Relaxed structures from a DFT study of the reaction BH3(g) → BH2* + H* (dissociative adsorption) at the two atoms of one dimer (bare Si and bare Si) on clean Si(001)-2×1, with one As atom just under the site

They can include metastable forms and reference structures, such as a clean host or a free molecule. Learned potentials proposed many of the starting structures, and made any amorphous part.

A slab (AsBH35Si111, net moment 1 μB), relaxed in r2SCAN+rVV10 with the first 64 atoms held:
148
Lattice="15.3748 0 0 0 15.3748 0 0 0 25" pbc="T T F"
H 1.922 0.789 6
H 5.766 0.789 6
H 9.609 0.789 6
H 13.453 0.789 6
H 1.922 3.055 6
H 5.766 3.055 6
H 9.609 3.055 6
H 13.453 3.055 6
H 1.922 4.633 6
H 5.766 4.633 6
H 9.609 4.633 6
H 13.453 4.633 6
H 1.922 6.899 6
H 5.766 6.899 6
H 9.609 6.899 6
H 13.453 6.899 6
H 1.922 8.476 6
H 5.766 8.476 6
H 9.609 8.476 6
H 13.453 8.476 6
H 1.922 10.742 6
H 5.766 10.742 6
H 9.609 10.742 6
H 13.453 10.742 6
H 1.922 12.32 6
H 5.766 12.32 6
H 9.609 12.32 6
H 13.453 12.32 6
H 1.922 14.586 6
H 5.766 14.586 6
H 9.609 14.586 6
H 13.453 14.586 6
Si 1.922 1.922 6.968
Si 5.766 1.922 6.968
Si 9.609 1.922 6.968
Si 13.453 1.922 6.968
Si 1.922 5.766 6.968
Si 5.766 5.766 6.968
Si 9.609 5.766 6.968
Si 13.453 5.766 6.968
Si 1.922 9.609 6.968
Si 5.766 9.609 6.968
Si 9.609 9.609 6.968
Si 13.453 9.609 6.968
Si 1.922 13.453 6.968
Si 5.766 13.453 6.968
Si 9.609 13.453 6.968
Si 13.453 13.453 6.968
Si 0 1.922 8.327
Si 3.844 1.922 8.327
Si 7.687 1.922 8.327
Si 11.531 1.922 8.327
Si 0 5.766 8.327
Si 3.844 5.766 8.327
Si 7.687 5.766 8.327
Si 11.531 5.766 8.327
Si 0 9.609 8.327
Si 3.844 9.609 8.327
Si 7.687 9.609 8.327
Si 11.531 9.609 8.327
Si 0 13.453 8.327
Si 3.844 13.453 8.327
Si 7.687 13.453 8.327
Si 11.531 13.453 8.327
Si 3.859 -0.001 9.689
Si 7.634 0 9.693
Si 11.543 0.001 9.692
Si 15.313 0 9.684
Si 3.891 3.842 9.677
Si 7.664 3.841 9.673
Si 11.589 3.843 9.684
Si 15.354 3.844 9.683
Si 3.856 7.686 9.684
Si 7.641 7.688 9.682
Si 11.563 7.687 9.68
Si 15.318 7.688 9.684
Si 3.898 11.532 9.681
Si 7.668 11.534 9.681
Si 11.59 11.532 9.683
Si 15.355 11.531 9.686
Si 1.944 3.839 10.946
Si 9.62 3.822 10.935
Si 9.599 7.715 10.942
Si 1.947 11.532 10.945
Si 9.63 11.546 10.937
Si 1.891 15.372 10.948
Si 9.582 -0.001 10.972
Si 1.896 7.688 10.951
Si 13.425 -0.001 11.144
Si 5.787 3.815 11.12
Si 13.479 3.842 11.141
Si 5.749 7.707 11.128
Si 13.432 7.694 11.146
Si 5.788 11.541 11.131
Si 13.478 11.533 11.143
Si 5.739 15.366 11.144
Si 9.691 5.764 12.196
Si 1.92 1.919 12.272
Si 9.612 1.927 12.3
Si 1.928 5.761 12.267
Si 1.92 9.612 12.272
Si 9.638 9.637 12.256
Si 1.923 13.45 12.274
Si 9.618 13.448 12.29
Si 5.692 5.754 12.483
Si 13.461 5.764 12.543
Si 5.744 9.623 12.539
Si 5.747 1.914 12.551
Si 13.455 1.921 12.55
Si 13.448 9.617 12.559
Si 5.766 13.447 12.559
Si 13.452 13.454 12.553
As 7.82 5.743 13.713
Si 7.793 9.595 13.741
Si 0.106 1.815 13.805
Si 7.769 1.772 13.802
Si 3.728 2.026 13.807
Si 11.434 2.023 13.812
Si 3.728 5.65 13.829
Si 11.417 5.651 13.78
Si 0.113 5.866 13.803
Si 0.105 9.508 13.803
Si 3.73 9.726 13.808
Si 11.408 9.738 13.8
Si 3.737 13.344 13.806
Si 11.433 13.345 13.815
Si 7.798 13.541 13.809
Si 0.105 13.558 13.803
Si 0.991 3.838 14.541
Si 2.856 7.695 14.532
Si 0.988 11.534 14.54
Si 2.855 15.369 14.538
Si 10.565 15.371 14.546
Si 8.765 3.714 14.554
Si 8.726 11.555 14.577
Si 10.747 7.688 14.724
Si 8.402 7.705 14.977
Si 3.215 3.831 15.283
Si 10.971 3.858 15.291
Si 0.636 7.687 15.253
Si 3.212 11.536 15.272
Si 10.946 11.535 15.297
Si 0.631 15.373 15.258
Si 8.337 15.355 15.254
H 10.885 7.618 16.328
B 9.508 7.57 16.663
H 9.51 6.493 17.185
H 9.476 8.573 17.316

A slab (AsBH35Si111, net moment 1 μB), relaxed in r2SCAN+rVV10 with the first 64 atoms held:
148
Lattice="15.3748 0 0 0 15.3748 0 0 0 25" pbc="T T F"
H 1.922 0.789 6
H 5.766 0.789 6
H 9.609 0.789 6
H 13.453 0.789 6
H 1.922 3.055 6
H 5.766 3.055 6
H 9.609 3.055 6
H 13.453 3.055 6
H 1.922 4.633 6
H 5.766 4.633 6
H 9.609 4.633 6
H 13.453 4.633 6
H 1.922 6.899 6
H 5.766 6.899 6
H 9.609 6.899 6
H 13.453 6.899 6
H 1.922 8.476 6
H 5.766 8.476 6
H 9.609 8.476 6
H 13.453 8.476 6
H 1.922 10.742 6
H 5.766 10.742 6
H 9.609 10.742 6
H 13.453 10.742 6
H 1.922 12.32 6
H 5.766 12.32 6
H 9.609 12.32 6
H 13.453 12.32 6
H 1.922 14.586 6
H 5.766 14.586 6
H 9.609 14.586 6
H 13.453 14.586 6
Si 1.922 1.922 6.968
Si 5.766 1.922 6.968
Si 9.609 1.922 6.968
Si 13.453 1.922 6.968
Si 1.922 5.766 6.968
Si 5.766 5.766 6.968
Si 9.609 5.766 6.968
Si 13.453 5.766 6.968
Si 1.922 9.609 6.968
Si 5.766 9.609 6.968
Si 9.609 9.609 6.968
Si 13.453 9.609 6.968
Si 1.922 13.453 6.968
Si 5.766 13.453 6.968
Si 9.609 13.453 6.968
Si 13.453 13.453 6.968
Si 0 1.922 8.327
Si 3.844 1.922 8.327
Si 7.687 1.922 8.327
Si 11.531 1.922 8.327
Si 0 5.766 8.327
Si 3.844 5.766 8.327
Si 7.687 5.766 8.327
Si 11.531 5.766 8.327
Si 0 9.609 8.327
Si 3.844 9.609 8.327
Si 7.687 9.609 8.327
Si 11.531 9.609 8.327
Si 0 13.453 8.327
Si 3.844 13.453 8.327
Si 7.687 13.453 8.327
Si 11.531 13.453 8.327
Si 3.866 0.001 9.693
Si 7.635 0.002 9.693
Si 11.543 -0.001 9.689
Si 15.31 0 9.682
Si 3.9 3.843 9.678
Si 7.666 3.841 9.675
Si 11.591 3.844 9.683
Si 15.354 3.844 9.685
Si 3.858 7.687 9.685
Si 7.641 7.687 9.685
Si 11.556 7.687 9.684
Si 15.311 7.688 9.685
Si 3.903 11.533 9.679
Si 7.666 11.533 9.678
Si 11.593 11.532 9.68
Si 15.354 11.531 9.685
Si 1.89 0 10.941
Si 1.949 3.84 10.939
Si 9.624 3.813 10.932
Si 1.892 7.687 10.945
Si 1.95 11.532 10.938
Si 9.632 11.54 10.927
Si 9.586 0.006 10.968
Si 9.595 7.694 10.955
Si 13.424 0.002 11.141
Si 5.79 3.816 11.129
Si 13.478 3.841 11.143
Si 5.749 7.706 11.131
Si 5.789 11.547 11.131
Si 13.477 11.53 11.143
Si 5.746 0.005 11.153
Si 13.426 7.688 11.15
Si 9.687 5.74 12.219
Si 1.919 1.921 12.27
Si 9.603 1.922 12.301
Si 1.928 5.761 12.266
Si 1.92 9.612 12.267
Si 9.643 9.632 12.251
Si 9.618 13.445 12.274
Si 1.921 13.451 12.268
Si 5.714 5.758 12.495
Si 5.746 9.628 12.537
Si 13.447 13.453 12.549
Si 5.776 1.922 12.577
Si 13.437 1.92 12.552
Si 13.441 5.76 12.552
Si 13.443 9.615 12.561
Si 5.77 13.455 12.56
As 7.831 5.708 13.73
Si 7.795 9.596 13.742
Si 0.096 1.815 13.798
Si 7.814 1.868 13.815
Si 3.735 2.032 13.806
Si 11.423 2.064 13.825
Si 11.406 5.618 13.808
Si 3.734 5.652 13.824
Si 0.105 5.867 13.798
Si 0.104 9.505 13.803
Si 3.731 9.73 13.807
Si 11.403 9.733 13.807
Si 3.736 13.35 13.803
Si 11.425 13.354 13.81
Si 0.101 13.557 13.8
Si 7.802 13.566 13.813
Si 2.842 0.003 14.533
Si 10.556 0.023 14.527
Si 0.984 3.838 14.54
Si 2.855 7.695 14.534
Si 0.991 11.533 14.539
Si 8.731 11.569 14.573
Si 10.745 7.674 14.728
Si 8.583 3.777 14.98
Si 8.397 7.69 14.952
Si 8.339 0.02 15.223
Si 0.619 0 15.253
Si 3.21 3.834 15.279
Si 0.634 7.685 15.252
Si 3.216 11.541 15.271
Si 10.947 11.543 15.289
Si 10.964 3.855 15.351
H 10.862 7.623 16.332
B 9.476 7.57 16.654
H 9.482 6.491 17.172
H 9.44 8.57 17.31

A slab (AsBH35Si111, net moment 1 μB), relaxed in r2SCAN+rVV10 with the first 64 atoms held:
148
Lattice="15.3748 0 0 0 15.3748 0 0 0 25" pbc="T T F"
H 1.922 0.789 6
H 5.766 0.789 6
H 9.609 0.789 6
H 13.453 0.789 6
H 1.922 3.055 6
H 5.766 3.055 6
H 9.609 3.055 6
H 13.453 3.055 6
H 1.922 4.633 6
H 5.766 4.633 6
H 9.609 4.633 6
H 13.453 4.633 6
H 1.922 6.899 6
H 5.766 6.899 6
H 9.609 6.899 6
H 13.453 6.899 6
H 1.922 8.476 6
H 5.766 8.476 6
H 9.609 8.476 6
H 13.453 8.476 6
H 1.922 10.742 6
H 5.766 10.742 6
H 9.609 10.742 6
H 13.453 10.742 6
H 1.922 12.32 6
H 5.766 12.32 6
H 9.609 12.32 6
H 13.453 12.32 6
H 1.922 14.586 6
H 5.766 14.586 6
H 9.609 14.586 6
H 13.453 14.586 6
Si 1.922 1.922 6.968
Si 5.766 1.922 6.968
Si 9.609 1.922 6.968
Si 13.453 1.922 6.968
Si 1.922 5.766 6.968
Si 5.766 5.766 6.968
Si 9.609 5.766 6.968
Si 13.453 5.766 6.968
Si 1.922 9.609 6.968
Si 5.766 9.609 6.968
Si 9.609 9.609 6.968
Si 13.453 9.609 6.968
Si 1.922 13.453 6.968
Si 5.766 13.453 6.968
Si 9.609 13.453 6.968
Si 13.453 13.453 6.968
Si 0 1.922 8.327
Si 3.844 1.922 8.327
Si 7.687 1.922 8.327
Si 11.531 1.922 8.327
Si 0 5.766 8.327
Si 3.844 5.766 8.327
Si 7.687 5.766 8.327
Si 11.531 5.766 8.327
Si 0 9.609 8.327
Si 3.844 9.609 8.327
Si 7.687 9.609 8.327
Si 11.531 9.609 8.327
Si 0 13.453 8.327
Si 3.844 13.453 8.327
Si 7.687 13.453 8.327
Si 11.531 13.453 8.327
Si 3.858 -0.001 9.69
Si 7.63 0 9.69
Si 11.545 0.001 9.691
Si 15.317 0 9.683
Si 3.887 3.841 9.677
Si 7.664 3.841 9.674
Si 11.591 3.843 9.683
Si 15.355 3.844 9.682
Si 3.854 7.686 9.684
Si 7.644 7.687 9.682
Si 11.567 7.687 9.681
Si 15.322 7.688 9.685
Si 3.893 11.533 9.682
Si 7.665 11.534 9.682
Si 11.589 11.532 9.684
Si 15.354 11.531 9.685
Si 1.942 3.839 10.95
Si 9.622 3.824 10.935
Si 9.602 7.714 10.943
Si 1.943 11.533 10.948
Si 9.629 11.547 10.939
Si 9.579 -0.001 10.964
Si 1.898 7.689 10.957
Si 1.893 15.372 10.953
Si 5.785 3.811 11.118
Si 13.48 3.843 11.139
Si 5.75 7.706 11.125
Si 13.438 7.693 11.146
Si 5.784 11.546 11.129
Si 13.477 11.53 11.143
Si 5.739 15.367 11.147
Si 13.429 15.372 11.14
Si 9.713 5.763 12.203
Si 1.92 1.92 12.275
Si 9.614 1.925 12.293
Si 1.927 5.76 12.27
Si 1.917 9.614 12.275
Si 9.653 9.638 12.258
Si 1.922 13.45 12.277
Si 9.617 13.452 12.289
Si 13.465 1.92 12.542
Si 5.675 5.753 12.474
Si 13.464 5.762 12.543
Si 5.727 9.624 12.531
Si 13.46 13.452 12.548
Si 5.747 1.915 12.556
Si 13.445 9.615 12.559
Si 5.763 13.449 12.564
As 7.816 5.71 13.71
Si 7.779 9.649 13.726
Si 0.107 1.816 13.809
Si 7.773 1.766 13.807
Si 3.725 2.025 13.81
Si 11.444 2.013 13.798
Si 3.723 5.648 13.833
Si 11.43 5.692 13.793
Si 0.113 5.862 13.803
Si 0.103 9.51 13.802
Si 3.722 9.727 13.811
Si 11.409 9.687 13.809
Si 3.733 13.345 13.809
Si 11.441 13.346 13.808
Si 0.107 13.557 13.804
Si 7.798 13.555 13.814
Si 8.818 3.691 14.543
Si 0.99 3.837 14.542
Si 2.857 7.694 14.53
Si 0.984 11.533 14.539
Si 2.852 15.37 14.538
Si 10.571 15.367 14.548
Si 8.756 11.582 14.575
Si 8.649 7.721 14.712
Si 10.957 7.679 14.964
Si 0.638 7.687 15.247
Si 3.214 3.829 15.288
Si 11.014 3.857 15.263
Si 3.208 11.538 15.275
Si 10.971 11.522 15.269
Si 0.63 15.372 15.261
Si 8.345 15.358 15.266
H 8.375 7.596 16.282
B 9.774 7.594 16.641
H 9.764 6.514 17.158
H 9.714 8.588 17.305

A slab (AsBH35Si111, net moment 1 μB), relaxed in r2SCAN+rVV10 with the first 64 atoms held:
148
Lattice="15.3748 0 0 0 15.3748 0 0 0 25" pbc="T T F"
H 1.922 0.789 6
H 5.766 0.789 6
H 9.609 0.789 6
H 13.453 0.789 6
H 1.922 3.055 6
H 5.766 3.055 6
H 9.609 3.055 6
H 13.453 3.055 6
H 1.922 4.633 6
H 5.766 4.633 6
H 9.609 4.633 6
H 13.453 4.633 6
H 1.922 6.899 6
H 5.766 6.899 6
H 9.609 6.899 6
H 13.453 6.899 6
H 1.922 8.476 6
H 5.766 8.476 6
H 9.609 8.476 6
H 13.453 8.476 6
H 1.922 10.742 6
H 5.766 10.742 6
H 9.609 10.742 6
H 13.453 10.742 6
H 1.922 12.32 6
H 5.766 12.32 6
H 9.609 12.32 6
H 13.453 12.32 6
H 1.922 14.586 6
H 5.766 14.586 6
H 9.609 14.586 6
H 13.453 14.586 6
Si 1.922 1.922 6.968
Si 5.766 1.922 6.968
Si 9.609 1.922 6.968
Si 13.453 1.922 6.968
Si 1.922 5.766 6.968
Si 5.766 5.766 6.968
Si 9.609 5.766 6.968
Si 13.453 5.766 6.968
Si 1.922 9.609 6.968
Si 5.766 9.609 6.968
Si 9.609 9.609 6.968
Si 13.453 9.609 6.968
Si 1.922 13.453 6.968
Si 5.766 13.453 6.968
Si 9.609 13.453 6.968
Si 13.453 13.453 6.968
Si 0 1.922 8.327
Si 3.844 1.922 8.327
Si 7.687 1.922 8.327
Si 11.531 1.922 8.327
Si 0 5.766 8.327
Si 3.844 5.766 8.327
Si 7.687 5.766 8.327
Si 11.531 5.766 8.327
Si 0 9.609 8.327
Si 3.844 9.609 8.327
Si 7.687 9.609 8.327
Si 11.531 9.609 8.327
Si 0 13.453 8.327
Si 3.844 13.453 8.327
Si 7.687 13.453 8.327
Si 11.531 13.453 8.327
Si 3.855 -0.001 9.687
Si 7.626 0.001 9.687
Si 11.549 0.004 9.689
Si 15.326 0.002 9.684
Si 3.879 3.841 9.679
Si 7.664 3.842 9.679
Si 11.595 3.844 9.684
Si 15.358 3.844 9.684
Si 3.853 7.686 9.681
Si 7.632 7.688 9.672
Si 11.577 7.686 9.671
Si 15.336 7.686 9.683
Si 3.891 11.532 9.687
Si 7.664 11.532 9.69
Si 11.581 11.53 9.692
Si 15.357 11.531 9.686
Si 9.628 3.833 10.94
Si 9.602 7.719 10.906
Si 9.58 0.002 10.951
Si 1.938 3.838 10.962
Si 1.906 7.686 10.966
Si 1.94 11.531 10.959
Si 9.623 11.537 10.962
Si 1.898 15.373 10.962
Si 13.434 0.007 11.135
Si 5.779 3.812 11.117
Si 13.481 3.843 11.143
Si 5.744 7.707 11.121
Si 13.448 7.685 11.134
Si 5.783 11.539 11.141
Si 13.474 11.531 11.141
Si 5.735 15.365 11.141
Si 9.702 5.791 12.185
Si 1.914 1.918 12.284
Si 9.607 1.926 12.294
Si 1.929 5.76 12.28
Si 1.924 9.611 12.281
Si 9.622 9.605 12.264
Si 1.923 13.45 12.282
Si 9.583 13.462 12.286
Si 5.73 1.912 12.549
Si 5.674 5.755 12.47
Si 13.476 5.765 12.543
Si 5.737 9.61 12.545
Si 13.482 9.605 12.541
Si 13.486 13.461 12.537
Si 13.469 1.923 12.552
Si 5.756 13.455 12.565
As 7.814 5.758 13.678
Si 7.793 9.577 13.741
Si 0.11 1.819 13.818
Si 7.75 1.766 13.807
Si 3.718 2.023 13.814
Si 11.438 2.026 13.809
Si 3.726 5.65 13.836
Si 11.422 5.707 13.772
Si 0.119 5.861 13.813
Si 0.118 9.504 13.81
Si 11.434 9.593 13.76
Si 3.728 9.718 13.812
Si 3.731 13.351 13.809
Si 11.452 13.442 13.769
Si 7.792 13.538 13.807
Si 0.117 13.562 13.812
Si 8.772 3.719 14.507
Si 0.986 3.839 14.548
Si 2.864 7.691 14.534
Si 0.983 11.533 14.53
Si 2.856 15.371 14.541
Si 10.512 0.034 14.571
Si 8.452 11.535 14.836
Si 10.754 11.521 14.897
Si 8.434 7.678 15.014
Si 10.853 7.657 14.968
Si 10.964 3.881 15.232
Si 0.634 0 15.27
Si 3.212 3.83 15.288
Si 0.642 7.684 15.261
Si 3.204 11.536 15.263
Si 8.284 15.355 15.27
H 11.348 7.645 16.376
B 7.734 7.551 16.863
H 7.182 6.577 17.274
H 7.895 8.487 17.584

A slab (AsBH35Si111, net moment 1 μB), relaxed in r2SCAN+rVV10 with the first 64 atoms held:
148
Lattice="15.3748 0 0 0 15.3748 0 0 0 25" pbc="T T F"
H 1.922 0.789 6
H 5.766 0.789 6
H 9.609 0.789 6
H 13.453 0.789 6
H 1.922 3.055 6
H 5.766 3.055 6
H 9.609 3.055 6
H 13.453 3.055 6
H 1.922 4.633 6
H 5.766 4.633 6
H 9.609 4.633 6
H 13.453 4.633 6
H 1.922 6.899 6
H 5.766 6.899 6
H 9.609 6.899 6
H 13.453 6.899 6
H 1.922 8.476 6
H 5.766 8.476 6
H 9.609 8.476 6
H 13.453 8.476 6
H 1.922 10.742 6
H 5.766 10.742 6
H 9.609 10.742 6
H 13.453 10.742 6
H 1.922 12.32 6
H 5.766 12.32 6
H 9.609 12.32 6
H 13.453 12.32 6
H 1.922 14.586 6
H 5.766 14.586 6
H 9.609 14.586 6
H 13.453 14.586 6
Si 1.922 1.922 6.968
Si 5.766 1.922 6.968
Si 9.609 1.922 6.968
Si 13.453 1.922 6.968
Si 1.922 5.766 6.968
Si 5.766 5.766 6.968
Si 9.609 5.766 6.968
Si 13.453 5.766 6.968
Si 1.922 9.609 6.968
Si 5.766 9.609 6.968
Si 9.609 9.609 6.968
Si 13.453 9.609 6.968
Si 1.922 13.453 6.968
Si 5.766 13.453 6.968
Si 9.609 13.453 6.968
Si 13.453 13.453 6.968
Si 0 1.922 8.327
Si 3.844 1.922 8.327
Si 7.687 1.922 8.327
Si 11.531 1.922 8.327
Si 0 5.766 8.327
Si 3.844 5.766 8.327
Si 7.687 5.766 8.327
Si 11.531 5.766 8.327
Si 0 9.609 8.327
Si 3.844 9.609 8.327
Si 7.687 9.609 8.327
Si 11.531 9.609 8.327
Si 0 13.453 8.327
Si 3.844 13.453 8.327
Si 7.687 13.453 8.327
Si 11.531 13.453 8.327
Si 3.856 0 9.688
Si 7.629 0.001 9.689
Si 11.544 0.001 9.689
Si 15.312 0 9.685
Si 3.888 3.84 9.671
Si 7.678 3.849 9.689
Si 11.578 3.848 9.695
Si 15.358 3.84 9.677
Si 3.856 7.686 9.677
Si 7.635 7.688 9.678
Si 11.567 7.687 9.674
Si 15.327 7.688 9.676
Si 3.894 11.536 9.675
Si 7.679 11.526 9.697
Si 11.574 11.526 9.698
Si 15.358 11.534 9.68
Si 1.944 3.835 10.944
Si 1.9 7.688 10.946
Si 9.6 7.712 10.927
Si 1.946 11.536 10.942
Si 1.889 15.373 10.949
Si 9.625 3.855 10.992
Si 9.63 11.506 11.001
Si 9.58 15.372 10.959
Si 13.424 0.001 11.144
Si 5.78 3.81 11.108
Si 13.485 3.829 11.127
Si 5.741 7.709 11.12
Si 13.444 7.692 11.126
Si 13.482 11.545 11.129
Si 5.779 11.552 11.118
Si 5.736 15.37 11.142
Si 1.916 1.919 12.275
Si 9.604 1.918 12.302
Si 1.932 5.759 12.259
Si 9.679 5.827 12.265
Si 1.923 9.613 12.262
Si 9.621 9.56 12.331
Si 1.921 13.451 12.275
Si 9.609 13.452 12.295
Si 5.745 1.917 12.548
Si 5.682 5.747 12.459
Si 13.486 5.756 12.504
Si 5.728 9.638 12.511
Si 13.476 9.624 12.517
Si 13.453 1.921 12.553
Si 5.762 13.453 12.555
Si 13.452 13.456 12.554
As 7.76 5.791 13.723
Si 0.103 1.815 13.808
Si 7.766 1.785 13.8
Si 3.727 2.027 13.806
Si 11.427 2.019 13.811
Si 3.728 5.651 13.818
Si 11.492 5.701 13.793
Si 0.118 5.862 13.787
Si 0.112 9.512 13.786
Si 7.73 9.559 13.761
Si 3.728 9.729 13.798
Si 11.485 9.687 13.807
Si 3.736 13.348 13.804
Si 11.428 13.362 13.812
Si 0.104 13.561 13.804
Si 7.788 13.559 13.811
Si 0.991 3.837 14.537
Si 8.728 3.757 14.541
Si 2.856 7.696 14.521
Si 0.99 11.537 14.532
Si 8.684 11.545 14.543
Si 2.857 15.372 14.541
Si 10.556 0.003 14.569
Si 11.007 7.692 14.889
Si 10.942 3.881 15.238
Si 0.631 7.688 15.233
Si 7.957 7.707 15.197
Si 10.902 11.517 15.217
Si 3.215 3.835 15.277
Si 3.213 11.536 15.266
Si 0.631 15.373 15.258
Si 8.319 15.368 15.265
H 6.692 7.559 15.984
B 9.651 7.624 16.278
H 9.607 6.573 16.867
H 9.553 8.651 16.911

A slab (AsBH35Si111, net moment 1 μB), relaxed in r2SCAN+rVV10 with the first 64 atoms held:
148
Lattice="15.3748 0 0 0 15.3748 0 0 0 25" pbc="T T F"
H 1.922 0.789 6
H 5.766 0.789 6
H 9.609 0.789 6
H 13.453 0.789 6
H 1.922 3.055 6
H 5.766 3.055 6
H 9.609 3.055 6
H 13.453 3.055 6
H 1.922 4.633 6
H 5.766 4.633 6
H 9.609 4.633 6
H 13.453 4.633 6
H 1.922 6.899 6
H 5.766 6.899 6
H 9.609 6.899 6
H 13.453 6.899 6
H 1.922 8.476 6
H 5.766 8.476 6
H 9.609 8.476 6
H 13.453 8.476 6
H 1.922 10.742 6
H 5.766 10.742 6
H 9.609 10.742 6
H 13.453 10.742 6
H 1.922 12.32 6
H 5.766 12.32 6
H 9.609 12.32 6
H 13.453 12.32 6
H 1.922 14.586 6
H 5.766 14.586 6
H 9.609 14.586 6
H 13.453 14.586 6
Si 1.922 1.922 6.968
Si 5.766 1.922 6.968
Si 9.609 1.922 6.968
Si 13.453 1.922 6.968
Si 1.922 5.766 6.968
Si 5.766 5.766 6.968
Si 9.609 5.766 6.968
Si 13.453 5.766 6.968
Si 1.922 9.609 6.968
Si 5.766 9.609 6.968
Si 9.609 9.609 6.968
Si 13.453 9.609 6.968
Si 1.922 13.453 6.968
Si 5.766 13.453 6.968
Si 9.609 13.453 6.968
Si 13.453 13.453 6.968
Si 0 1.922 8.327
Si 3.844 1.922 8.327
Si 7.687 1.922 8.327
Si 11.531 1.922 8.327
Si 0 5.766 8.327
Si 3.844 5.766 8.327
Si 7.687 5.766 8.327
Si 11.531 5.766 8.327
Si 0 9.609 8.327
Si 3.844 9.609 8.327
Si 7.687 9.609 8.327
Si 11.531 9.609 8.327
Si 0 13.453 8.327
Si 3.844 13.453 8.327
Si 7.687 13.453 8.327
Si 11.531 13.453 8.327
Si 3.857 -0.001 9.689
Si 7.63 0.001 9.69
Si 11.544 0.001 9.692
Si 15.315 0 9.685
Si 3.888 3.842 9.678
Si 7.669 3.843 9.679
Si 11.589 3.844 9.687
Si 15.355 3.844 9.683
Si 3.853 7.686 9.682
Si 7.632 7.687 9.673
Si 11.571 7.687 9.673
Si 15.324 7.688 9.682
Si 3.897 11.532 9.683
Si 7.67 11.532 9.687
Si 11.586 11.53 9.689
Si 15.355 11.531 9.686
Si 9.625 3.831 10.95
Si 9.596 7.715 10.911
Si 1.946 11.532 10.947
Si 1.942 3.839 10.951
Si 1.898 7.687 10.955
Si 9.629 11.537 10.956
Si 1.891 15.372 10.953
Si 9.579 15.373 10.964
Si 13.427 -0.001 11.143
Si 5.786 3.813 11.119
Si 13.479 3.843 11.141
Si 5.745 7.707 11.123
Si 13.44 7.695 11.14
Si 5.788 11.541 11.134
Si 13.477 11.532 11.145
Si 5.738 15.367 11.144
Si 9.698 5.79 12.194
Si 1.916 1.92 12.277
Si 9.612 1.923 12.299
Si 1.926 5.761 12.271
Si 1.922 9.612 12.273
Si 9.645 9.608 12.254
Si 1.924 13.449 12.276
Si 9.616 13.453 12.294
Si 13.461 1.922 12.549
Si 5.689 5.756 12.476
Si 13.465 5.77 12.538
Si 5.742 9.618 12.537
Si 5.746 1.914 12.552
Si 13.452 9.612 12.554
Si 5.764 13.449 12.56
Si 13.457 13.454 12.553
As 7.819 5.768 13.699
Si 7.796 9.58 13.733
Si 0.105 1.818 13.812
Si 7.767 1.772 13.807
Si 3.725 2.025 13.807
Si 11.438 2.013 13.807
Si 3.729 5.65 13.828
Si 11.421 5.715 13.775
Si 0.111 5.864 13.806
Si 0.109 9.508 13.8
Si 3.731 9.726 13.808
Si 11.408 9.676 13.791
Si 3.736 13.346 13.807
Si 11.437 13.353 13.813
Si 0.109 13.557 13.804
Si 7.793 13.552 13.814
Si 8.778 3.728 14.512
Si 0.99 3.839 14.543
Si 2.859 7.694 14.53
Si 0.987 11.533 14.537
Si 2.856 15.37 14.538
Si 8.724 11.554 14.553
Si 10.568 15.37 14.566
Si 10.881 7.69 14.949
Si 8.461 7.703 15.012
Si 10.975 3.881 15.234
Si 10.938 11.511 15.239
Si 3.215 3.831 15.282
Si 0.639 7.688 15.25
Si 3.212 11.537 15.271
Si 0.633 15.371 15.259
Si 8.335 15.359 15.267
H 11.363 7.66 16.362
B 7.796 7.588 16.872
H 7.317 6.592 17.319
H 7.909 8.552 17.566
